Relaxed structures from a DFT study of the aqueous equilibrium [TiF(H2O)5]³⁺ + F⁻ ⇌ [TiF2(H2O)4]²⁺ + H2O

They can include metastable forms and fragments. Learned potentials proposed many of the starting structures.

A dissolved species (2 F, 8 H, 4 O and 1 Ti atoms, charge +2, singlet), relaxed in B3LYP-D4 in a continuum of water:
15
pbc="F F F"
Ti -0.517 -0.256 0.458
F -1.745 0.612 1.373
F -0.88 -1.918 0.924
O 0.268 1.489 -0.372
O 0.963 -1.118 -0.68
O 0.838 0.072 1.917
O -1.72 -0.244 -1.163
H 1.149 1.817 -0.118
H 1.774 -0.176 1.802
H -1.408 -0.564 -2.03
H 1.146 -2.072 -0.737
H 1.588 -0.643 -1.255
H -2.388 0.45 -1.314
H 0.134 1.703 -1.313
H 0.798 0.848 2.508

A dissolved species (2 F, 10 H, 5 O and 1 Ti atoms, charge +2, singlet), relaxed in B3LYP-D4 in a continuum of water:
18
pbc="F F F"
Ti 0.392 -0.011 0.542
F 1.93 -0.83 0.866
F 0.212 0.516 2.261
O 1.361 0.498 -1.332
O -0.966 -1.355 1.389
O 0.909 2.012 0.569
O -1.334 0.696 -0.369
O 0.184 -1.696 -0.843
H 1.496 -0.311 -1.859
H 0.92 1.125 -1.932
H -1.6 -1.879 0.869
H -1.412 -1.065 2.205
H 0.584 2.531 1.326
H 0.985 2.608 -0.196
H -1.295 1.397 -1.043
H -2.057 0.092 -0.614
H -0.637 -1.742 -1.365
H 0.325 -2.587 -0.475

A dissolved species (2 F, 12 H, 6 O and 1 Ti atoms, charge +2, singlet), relaxed in B3LYP-D4 in a continuum of water:
21
pbc="F F F"
Ti 0.071 -0.08 0.021
F -1.003 -1.386 0.693
F 1.802 0.387 -0.278
O -0.037 1.983 -0.965
O -2.016 0.569 -0.352
O 1.078 -1.986 -0.599
O 1.124 -0.756 1.861
O -0.211 1.312 1.536
O -0.306 -0.429 -1.999
H 0.617 2.589 -0.577
H 0.193 1.931 -1.909
H -2.667 0.239 0.289
H -2.168 1.522 -0.465
H 0.758 -2.772 -0.125
H 2.043 -1.968 -0.482
H 2.093 -0.773 1.774
H 0.86 -1.644 2.155
H -0.997 1.884 1.575
H -0.01 0.994 2.434
H 0.01 -1.296 -2.311
H -1.234 -0.321 -2.277

A dissolved species (2 F, 8 H, 4 O and 1 Ti atoms, charge +2, singlet), relaxed in B3LYP-D4 in a continuum of water:
15
pbc="F F F"
Ti 0.469 0.034 0.574
F 2.153 0.543 0.643
F 0.181 -0.398 2.259
O -0.157 1.944 0.767
O 0.318 0.421 -1.471
O -1.486 -0.551 0.315
O 1.039 -1.811 -0.018
H 1.863 -1.98 -0.512
H 0.382 -2.481 -0.283
H 0.366 2.704 0.451
H -1.103 2.173 0.699
H -2.067 -0.894 1.016
H -1.976 -0.547 -0.526
H 0.253 -0.31 -2.112
H -0.235 1.152 -1.802

A dissolved species with 12 outer waters (2 F, 32 H, 16 O and 1 Ti atoms, charge +2, singlet), relaxed in B3LYP-D4 in a continuum of water:
51
pbc="F F F"
Ti 0.911 -0.496 1.244
F 2.136 0.747 1.656
F 1.07 -1.526 2.702
O -0.506 0.695 1.922
O 0.625 0.465 -0.64
O -0.547 -1.725 0.618
O 2.271 -1.525 0.213
H 3.107 -1.036 -0.114
H 2.004 -2.206 -0.485
H -0.485 1.709 1.748
H -1.478 0.397 1.9
H -0.443 -2.754 0.564
H -1.233 -1.425 -0.027
H 0.521 -0.158 -1.41
H -0.156 1.086 -0.723
O -1.519 2.029 -0.904
H -1.334 2.6 -0.118
H -1.485 2.614 -1.677
O 4.338 -0.188 -0.559
H 3.937 0.674 -0.83
H 4.754 -0.545 -1.358
O -0.087 -1.224 -2.609
H -1.013 -1.142 -2.289
H -0.091 -0.929 -3.532
O -2.974 -0.098 1.787
H -3.034 -0.341 0.842
H -3.608 0.627 1.904
O -0.54 3.18 1.346
H 0.365 3.529 1.129
H -0.943 3.787 2.015
O -0.179 -4.216 0.382
H -0.998 -4.676 0.075
H 0.407 -4.14 -0.402
O 1.966 3.998 0.711
H 2.002 4.874 0.298
H 2.33 3.378 0.037
O -2.497 -5.491 -0.361
H -3.276 -4.976 -0.096
H -2.591 -5.592 -1.322
O 2.85 2.069 -1.1
H 2.878 2.392 -2.014
H 2.033 1.522 -1.039
O -1.657 4.849 3.195
H -2.461 5.291 2.878
H -1.935 4.39 4.004
O -2.379 -0.621 -1.066
H -3.249 -0.82 -1.445
H -2.263 0.355 -1.097
O 1.459 -3.221 -1.605
H 2.112 -3.581 -2.225
H 0.884 -2.605 -2.123

A dissolved species with 12 outer waters (2 F, 32 H, 16 O and 1 Ti atoms, charge +2, singlet), relaxed in B3LYP-D4 in a continuum of water:
51
pbc="F F F"
Ti 0.054 -0.397 1.546
F 1.255 -0.845 2.801
F -1.416 -0.502 2.559
O 0.213 1.576 1.93
O 1.601 -0.003 0.18
O -1.195 0.066 -0.008
O 0.1 -2.22 0.832
H 0.923 -2.825 0.999
H -0.276 -2.449 -0.084
H 0.696 2.11 1.248
H -0.686 2.086 2.069
H -2.101 0.448 0.212
H -0.856 0.542 -0.819
H 1.517 -0.451 -0.721
H 1.74 0.959 -0.013
O -3.497 1.138 0.659
H -4.061 1.437 -0.071
H -4.057 0.536 1.217
O 3.535 4.112 -0.879
H 3.354 4.891 -1.428
H 4.213 3.62 -1.369
O -0.158 1.305 -2.136
H -0.73 1.572 -2.871
H 0.374 0.541 -2.454
O -1.928 2.914 2.091
H -1.631 3.616 1.459
H -2.58 2.369 1.592
O 3.889 -1.536 0.992
H 3.208 -0.892 0.709
H 4.527 -1.565 0.263
O -0.242 -5.474 -1.896
H -0.84 -6.034 -1.377
H -0.341 -5.79 -2.809
O 1.255 -1.037 -2.205
H 2.004 -1.402 -2.699
H 0.591 -1.764 -2.109
O 2.178 -3.625 1.245
H 2.9 -2.952 1.121
H 2.309 -4.285 0.546
O -4.893 -0.51 2.287
H -5.851 -0.356 2.298
H -4.798 -1.444 2.043
O 1.327 2.669 -0.266
H 2.127 3.187 -0.539
H 0.848 2.389 -1.079
O -0.674 4.647 0.371
H -1.125 4.871 -0.458
H 0.042 4.028 0.11
O -0.681 -2.84 -1.56
H -1.59 -2.614 -1.811
H -0.574 -3.817 -1.719

A dissolved species with 12 outer waters (2 F, 34 H, 17 O and 1 Ti atoms, charge +2, singlet), relaxed in B3LYP-D4 in a continuum of water:
54
pbc="F F F"
Ti 0.43 0.434 1.53
F 2.015 1.328 1.733
F 0.305 0.348 3.331
O 0.045 2.395 0.885
O 0.166 0.163 -0.509
O -1.662 0.764 1.719
O 1.85 -1.01 1.239
H 2.719 -0.737 0.808
H 1.639 -1.926 0.91
H 0.834 2.874 0.482
H -0.682 2.464 0.221
H -1.963 1.667 2.014
H -2.28 0.47 0.993
H 0.109 -0.746 -0.938
H -0.517 0.766 -0.937
O -0.534 -1.541 1.676
H -0.899 -1.879 0.842
H -1.291 -1.561 2.327
O -1.763 3.006 -3.74
H -1.164 2.578 -4.372
H -1.506 3.942 -3.758
O 1.609 -3.449 0.162
H 1.3 -4.211 0.676
H 2.532 -3.662 -0.134
O 4.069 -0.359 -0.018
H 3.666 0.202 -0.724
H 4.384 -1.158 -0.47
O -0.01 -2.219 -1.59
H 0.591 -2.781 -1.035
H 0.291 -2.312 -2.506
O -2.703 -2.431 -1.057
H -1.741 -2.44 -1.276
H -2.818 -3.119 -0.384
O -3.347 0.049 -0.215
H -4.287 0.072 0.02
H -3.155 -0.88 -0.518
O 2.065 3.604 -0.317
H 2.33 2.862 -0.911
H 1.755 4.308 -0.907
O -2.511 3.136 2.616
H -2.155 3.869 2.089
H -3.474 3.239 2.563
O -2.524 -1.46 3.457
H -3.311 -1.987 3.246
H -2.764 -0.546 3.226
O 4.146 -3.924 -0.672
H 4.326 -3.601 -1.57
H 4.817 -3.493 -0.118
O -1.623 1.919 -1.238
H -2.436 1.396 -1.067
H -1.685 2.305 -2.146
O 2.55 1.244 -1.651
H 2.563 1.184 -2.618
H 1.7 0.842 -1.369

A dissolved species with 12 outer waters (2 F, 34 H, 17 O and 1 Ti atoms, charge +2, singlet), relaxed in B3LYP-D4 in a continuum of water:
54
pbc="F F F"
Ti 0.093 0.933 1.377
F 1.592 1.956 1.675
F -0.366 1.123 3.115
O -0.311 2.827 0.561
O 0.11 0.451 -0.604
O -2.045 1.195 1.12
O 1.649 -0.4 1.461
H 2.55 -0.094 1.116
H 1.558 -1.35 1.201
H 0.422 3.294 0.044
H -1.132 2.871 0.045
H -2.581 1.168 1.95
H -2.541 0.667 0.438
H 0.261 -0.487 -0.927
H -0.568 0.889 -1.241
O -0.724 -1.037 1.672
H -1.176 -1.478 0.909
H -1.353 -1.118 2.445
O 2.566 1.528 -1.61
H 2.682 1.332 -2.553
H 1.715 1.111 -1.357
O -2.367 -1.289 3.749
H -2.995 -2.02 3.647
H -2.911 -0.47 3.707
O 0.486 -1.999 -1.512
H 0.876 -2.107 -2.392
H 1.096 -2.441 -0.865
O -1.031 0.76 -4.752
H -0.58 -0.098 -4.791
H -0.406 1.379 -5.164
O 1.981 -2.915 0.509
H 1.8 -3.763 0.941
H 2.954 -2.881 0.342
O -1.621 1.496 -2.165
H -2.4 0.97 -1.877
H -1.434 1.226 -3.096
O -1.935 -2.348 -0.404
H -1.131 -2.393 -0.975
H -2.22 -3.261 -0.248
O -3.384 -0.119 -0.802
H -4.345 -0.21 -0.727
H -3.002 -1.029 -0.736
O -3.595 1.155 3.369
H -3.396 1.84 4.028
H -4.55 1.222 3.211
O 3.965 0.234 0.417
H 3.636 0.663 -0.404
H 4.282 -0.656 0.152
O 4.626 -2.463 -0.067
H 5.308 -2.807 0.533
H 4.909 -2.741 -0.953
O 1.627 3.976 -0.785
H 1.306 4.518 -1.522
H 2.054 3.189 -1.202
